Relaxed structures from a DFT study of the reaction SnH4(g) + H* → SnH3* + H2(g) (exchange with a surface group; the two bonds swap partners) at a surface Ge atom on H-covered Ge(110)

They can include metastable forms and reference structures, such as a clean host or a free molecule. Learned potentials proposed many of the starting structures, and made any amorphous part.

A slab (Ge60H28Sn), relaxed in r2SCAN+rVV10 with the first 24 atoms held:
89
Lattice="12.0007 0 0 0 11.3144 0 0 0 27.5" pbc="T T F"
H 0 0.889 6
H 4 0.889 6
H 8.001 0.889 6
H 2 3.354 6
H 6 3.354 6
H 10.001 3.354 6
H 0 6.546 6
H 4 6.546 6
H 8.001 6.546 6
H 2 9.011 6
H 6 9.011 6
H 10.001 9.011 6
Ge 0 0 7.257
Ge 4 0 7.257
Ge 8.001 0 7.257
Ge 2 4.243 7.257
Ge 6 4.243 7.257
Ge 10.001 4.243 7.257
Ge 0 5.657 7.257
Ge 4 5.657 7.257
Ge 8.001 5.657 7.257
Ge 2 9.9 7.257
Ge 6 9.9 7.257
Ge 10.001 9.9 7.257
Ge 0 1.416 9.237
Ge 4 1.416 9.236
Ge 8 1.415 9.236
Ge 2 2.827 9.237
Ge 6.001 2.827 9.236
Ge 10 2.827 9.236
Ge 0 7.073 9.235
Ge 4 7.073 9.235
Ge 8 7.073 9.237
Ge 2 8.485 9.235
Ge 6 8.485 9.237
Ge 10.001 8.485 9.237
Ge 0.001 0.003 11.23
Ge 3.999 0.003 11.23
Ge 8 0.001 11.228
Ge 2 4.241 11.23
Ge 6 4.24 11.228
Ge 10 4.241 11.228
Ge -0.001 5.656 11.224
Ge 4 5.656 11.224
Ge 8 5.657 11.228
Ge 2 9.901 11.225
Ge 6 9.901 11.228
Ge 10.001 9.901 11.228
Ge 0.002 1.416 13.226
Ge 3.997 1.416 13.226
Ge 8 1.412 13.222
Ge 2 2.837 13.232
Ge 6 2.826 13.222
Ge 10 2.827 13.222
Ge -0.001 7.071 13.214
Ge 4.001 7.071 13.213
Ge 8 7.072 13.22
Ge 2 8.483 13.213
Ge 6 8.485 13.219
Ge 10.001 8.485 13.22
Ge 2 4.272 15.207
Ge 6 4.259 15.191
Ge 10.001 4.26 15.192
Ge 4.005 5.65 15.19
Ge 8 5.642 15.192
Ge 11.995 5.65 15.191
Ge 2 9.908 15.186
Ge 6 9.911 15.194
Ge 10.001 9.911 15.195
Ge 0.001 11.294 15.196
Ge 3.999 11.294 15.195
Ge 8 11.295 15.193
H 8 0.877 16.447
H 5.996 3.366 16.446
H 10.004 3.366 16.447
H 7.999 6.538 16.446
H 4.027 6.564 16.428
H 11.974 6.564 16.431
H 1.999 9.002 16.432
H 6 9.014 16.447
H 10 9.014 16.447
H 0.006 0.872 16.452
H 3.994 0.872 16.451
H 2 3.373 16.458
H 1.991 5.686 18.291
H 3.448 8.02 18.745
H 0.66 8.079 18.82
Sn 2.045 7.147 19.173
H 2.084 6.795 20.843

A slab (Ge60H28Sn), relaxed in r2SCAN+rVV10 with the first 24 atoms held:
89
Lattice="12.0007 0 0 0 11.3144 0 0 0 27.5" pbc="T T F"
H 0 0.889 6
H 4 0.889 6
H 8.001 0.889 6
H 2 3.354 6
H 6 3.354 6
H 10.001 3.354 6
H 0 6.546 6
H 4 6.546 6
H 8.001 6.546 6
H 2 9.011 6
H 6 9.011 6
H 10.001 9.011 6
Ge 0 0 7.257
Ge 4 0 7.257
Ge 8.001 0 7.257
Ge 2 4.243 7.257
Ge 6 4.243 7.257
Ge 10.001 4.243 7.257
Ge 0 5.657 7.257
Ge 4 5.657 7.257
Ge 8.001 5.657 7.257
Ge 2 9.9 7.257
Ge 6 9.9 7.257
Ge 10.001 9.9 7.257
Ge -0.001 1.416 9.236
Ge 3.999 1.416 9.237
Ge 7.999 1.416 9.236
Ge 1.999 2.828 9.236
Ge 5.999 2.827 9.238
Ge 10 2.827 9.236
Ge -0.001 7.073 9.237
Ge 3.999 7.073 9.235
Ge 7.999 7.072 9.236
Ge 2 8.485 9.236
Ge 5.999 8.484 9.235
Ge 9.999 8.485 9.237
Ge 3.999 0.002 11.231
Ge 7.997 0.003 11.229
Ge 11.998 0.001 11.227
Ge 1.999 4.241 11.229
Ge 5.997 4.241 11.232
Ge 9.999 4.242 11.227
Ge 3.998 5.657 11.226
Ge 7.998 5.656 11.227
Ge 11.999 5.657 11.228
Ge 1.998 9.901 11.227
Ge 5.998 9.9 11.225
Ge 9.998 9.901 11.228
Ge 3.999 1.41 13.231
Ge 7.997 1.419 13.222
Ge 11.996 1.413 13.221
Ge 1.997 2.824 13.222
Ge 5.995 2.833 13.232
Ge 9.998 2.83 13.221
Ge 3.996 7.074 13.216
Ge 7.998 7.072 13.218
Ge 11.997 7.072 13.221
Ge 1.996 8.486 13.218
Ge 5.998 8.484 13.215
Ge 9.997 8.486 13.221
Ge 1.992 4.255 15.191
Ge 5.995 4.27 15.205
Ge 9.995 4.26 15.193
Ge 3.987 5.644 15.186
Ge 7.999 5.65 15.195
Ge 11.996 5.642 15.193
Ge 1.994 9.908 15.195
Ge 6.005 9.913 15.186
Ge 9.998 9.916 15.194
Ge 3.997 11.288 15.204
Ge 8 11.302 15.19
Ge 11.999 11.298 15.192
H 7.994 0.879 16.447
H 11.999 0.88 16.445
H 1.998 3.362 16.447
H 9.994 3.363 16.446
H 11.998 6.538 16.447
H 3.961 6.552 16.431
H 8.01 6.554 16.442
H 1.982 9.004 16.442
H 6.031 9.005 16.429
H 9.993 9.021 16.448
H 4 0.871 16.457
H 5.991 3.375 16.459
H 6.086 6.9 18.266
H 3.949 8.697 18.269
Sn 4.932 7.695 19.24
H 3.958 6.535 20.026
H 5.737 8.65 20.404

A slab (Ge60H26Sn), relaxed in r2SCAN+rVV10 with the first 24 atoms held:
87
Lattice="12.0007 0 0 0 11.3144 0 0 0 27.5" pbc="T T F"
H 0 0.889 6
H 4 0.889 6
H 8.001 0.889 6
H 2 3.354 6
H 6 3.354 6
H 10.001 3.354 6
H 0 6.546 6
H 4 6.546 6
H 8.001 6.546 6
H 2 9.011 6
H 6 9.011 6
H 10.001 9.011 6
Ge 0 0 7.257
Ge 4 0 7.257
Ge 8.001 0 7.257
Ge 2 4.243 7.257
Ge 6 4.243 7.257
Ge 10.001 4.243 7.257
Ge 0 5.657 7.257
Ge 4 5.657 7.257
Ge 8.001 5.657 7.257
Ge 2 9.9 7.257
Ge 6 9.9 7.257
Ge 10.001 9.9 7.257
Ge -0.001 1.415 9.237
Ge 3.999 1.415 9.238
Ge 8.001 1.415 9.236
Ge 1.999 2.827 9.238
Ge 6 2.825 9.234
Ge 10 2.828 9.236
Ge 0 7.072 9.236
Ge 4 7.076 9.231
Ge 8.001 7.073 9.237
Ge 1.999 8.486 9.237
Ge 6 8.487 9.238
Ge 10.001 8.485 9.237
Ge 0 0.004 11.231
Ge 3.998 0.006 11.235
Ge 8.002 0 11.227
Ge 1.997 4.238 11.233
Ge 6.002 4.24 11.225
Ge 10.001 4.241 11.229
Ge 0 5.657 11.227
Ge 3.999 5.65 11.212
Ge 8.001 5.657 11.228
Ge 1.999 9.901 11.229
Ge 5.999 9.903 11.229
Ge 10.002 9.899 11.229
Ge 0.003 1.415 13.228
Ge 3.995 1.417 13.233
Ge 8.003 1.411 13.221
Ge 1.998 2.843 13.242
Ge 6.002 2.823 13.216
Ge 10.001 2.827 13.223
Ge 4.001 7.083 13.191
Ge 8.001 7.072 13.222
Ge 11.998 7.068 13.22
Ge 1.994 8.487 13.223
Ge 6.005 8.491 13.224
Ge 10.001 8.486 13.223
Ge 4.01 5.603 15.132
Ge 6.024 4.245 15.197
Ge 1.979 4.275 15.235
Ge 10.003 4.256 15.195
Ge 8.007 5.647 15.198
Ge 11.985 5.663 15.209
Ge 2.002 9.908 15.202
Ge 6.002 9.914 15.201
Ge 10.002 9.914 15.196
Ge 0.003 11.295 15.198
Ge 4 11.295 15.204
Ge 8.002 11.298 15.194
H 4.158 6.772 16.271
H 8.002 0.883 16.444
H 5.988 3.355 16.449
H 10 3.361 16.449
H 11.952 6.571 16.448
H 1.999 9.001 16.448
H 9.999 9.017 16.448
H 0.003 0.878 16.45
H 3.999 0.876 16.457
H 2.028 3.384 16.485
H 7.997 6.539 16.453
H 6.006 9.015 16.452
H 2.126 6.193 17.832
H 4.326 4.962 18.152
Sn 3.797 6.657 18.218

A slab (Ge60H26Sn), relaxed in r2SCAN+rVV10 with the first 24 atoms held:
87
Lattice="12.0007 0 0 0 11.3144 0 0 0 27.5" pbc="T T F"
H 0 0.889 6
H 4 0.889 6
H 8.001 0.889 6
H 2 3.354 6
H 6 3.354 6
H 10.001 3.354 6
H 0 6.546 6
H 4 6.546 6
H 8.001 6.546 6
H 2 9.011 6
H 6 9.011 6
H 10.001 9.011 6
Ge 0 0 7.257
Ge 4 0 7.257
Ge 8.001 0 7.257
Ge 2 4.243 7.257
Ge 6 4.243 7.257
Ge 10.001 4.243 7.257
Ge 0 5.657 7.257
Ge 4 5.657 7.257
Ge 8.001 5.657 7.257
Ge 2 9.9 7.257
Ge 6 9.9 7.257
Ge 10.001 9.9 7.257
Ge 0.001 1.416 9.235
Ge 4 1.415 9.238
Ge 8 1.417 9.234
Ge 2.002 2.828 9.236
Ge 5.999 2.829 9.236
Ge 10.001 2.828 9.235
Ge 0.002 7.072 9.236
Ge 4 7.071 9.243
Ge 7.999 7.073 9.235
Ge 2.001 8.483 9.234
Ge 6 8.484 9.234
Ge 10.001 8.482 9.234
Ge 11.999 -0.001 11.223
Ge 2.003 4.241 11.23
Ge 5.997 4.241 11.23
Ge 10 4.249 11.221
Ge 0.002 5.658 11.227
Ge 4 5.662 11.246
Ge 7.998 5.658 11.227
Ge 2 9.899 11.224
Ge 6.001 9.899 11.223
Ge 10.001 9.896 11.225
Ge 4 11.312 11.23
Ge 8.003 11.313 11.223
Ge 4 1.398 13.233
Ge 8.007 1.421 13.207
Ge 11.994 1.423 13.208
Ge 2.003 2.818 13.216
Ge 5.998 2.817 13.214
Ge 10 2.841 13.212
Ge -0.001 7.07 13.222
Ge 4 7.087 13.247
Ge 8.001 7.069 13.221
Ge 1.993 8.491 13.22
Ge 6.007 8.491 13.22
Ge 10.001 8.485 13.221
Ge 8.01 0.003 15.18
Ge 11.99 0.004 15.181
Ge 2.01 4.253 15.18
Ge 5.991 4.252 15.178
Ge 10.001 4.261 15.192
Ge 0.008 5.637 15.193
Ge 7.994 5.637 15.192
Ge 4.001 5.661 15.234
Ge 1.975 9.924 15.187
Ge 6.023 9.923 15.187
Ge 10.001 9.923 15.188
Ge 3.999 11.278 15.213
H 8.009 0.898 16.434
H 11.991 0.898 16.435
H 2.011 3.367 16.442
H 5.992 3.367 16.441
H 10.001 3.358 16.44
H 0.015 6.534 16.446
H 7.986 6.535 16.444
H 1.908 9.022 16.432
H 6.088 9.022 16.433
H 10.001 9.036 16.447
H 4.001 0.865 16.462
Sn 4.022 6.743 17.625
H 3.972 8.448 17.706
H 5.447 6.207 18.414
H 2.667 6.122 18.475

A slab (Ge60H26Sn), relaxed in r2SCAN+rVV10 with the first 24 atoms held:
87
Lattice="12.0007 0 0 0 11.3144 0 0 0 27.5" pbc="T T F"
H 0 0.889 6
H 4 0.889 6
H 8.001 0.889 6
H 2 3.354 6
H 6 3.354 6
H 10.001 3.354 6
H 0 6.546 6
H 4 6.546 6
H 8.001 6.546 6
H 2 9.011 6
H 6 9.011 6
H 10.001 9.011 6
Ge 0 0 7.257
Ge 4 0 7.257
Ge 8.001 0 7.257
Ge 2 4.243 7.257
Ge 6 4.243 7.257
Ge 10.001 4.243 7.257
Ge 0 5.657 7.257
Ge 4 5.657 7.257
Ge 8.001 5.657 7.257
Ge 2 9.9 7.257
Ge 6 9.9 7.257
Ge 10.001 9.9 7.257
Ge 0.001 1.417 9.235
Ge 4 1.415 9.238
Ge 8 1.417 9.235
Ge 2.002 2.829 9.236
Ge 5.998 2.829 9.236
Ge 10.001 2.828 9.235
Ge 0.002 7.073 9.235
Ge 4 7.071 9.243
Ge 7.999 7.072 9.236
Ge 2.001 8.484 9.235
Ge 6 8.484 9.234
Ge 10 8.482 9.234
Ge 8.002 -0.001 11.223
Ge 2.003 4.241 11.23
Ge 5.997 4.242 11.23
Ge 10.002 4.249 11.221
Ge 0.003 5.658 11.226
Ge 4 5.662 11.247
Ge 7.998 5.658 11.228
Ge 1.999 9.899 11.225
Ge 6.001 9.898 11.224
Ge 10 9.896 11.225
Ge 4 11.312 11.23
Ge 11.998 11.313 11.223
Ge 4 1.397 13.233
Ge 8.007 1.424 13.207
Ge 11.994 1.42 13.209
Ge 2.001 2.816 13.215
Ge 5.997 2.818 13.215
Ge 10.001 2.841 13.213
Ge -0.001 7.07 13.22
Ge 4 7.087 13.248
Ge 8.001 7.069 13.223
Ge 1.993 8.49 13.221
Ge 6.007 8.491 13.221
Ge 10 8.485 13.221
Ge 8.011 0.006 15.178
Ge 11.99 0.001 15.183
Ge 2.01 4.253 15.178
Ge 5.99 4.252 15.181
Ge 10.002 4.261 15.193
Ge 0.008 5.638 15.19
Ge 7.993 5.637 15.194
Ge 4.001 5.661 15.234
Ge 1.977 9.921 15.188
Ge 6.026 9.925 15.186
Ge 9.998 9.923 15.187
Ge 4.001 11.278 15.214
H 8.01 0.9 16.433
H 11.991 0.896 16.436
H 2.007 3.369 16.442
H 5.991 3.363 16.44
H 10.004 3.357 16.441
H 0.013 6.54 16.439
H 7.983 6.534 16.448
H 1.914 9.018 16.434
H 6.099 9.024 16.43
H 9.99 9.035 16.446
H 4 0.866 16.463
Sn 3.94 6.737 17.626
H 4.068 8.437 17.71
H 2.462 6.263 18.355
H 5.234 6.056 18.523
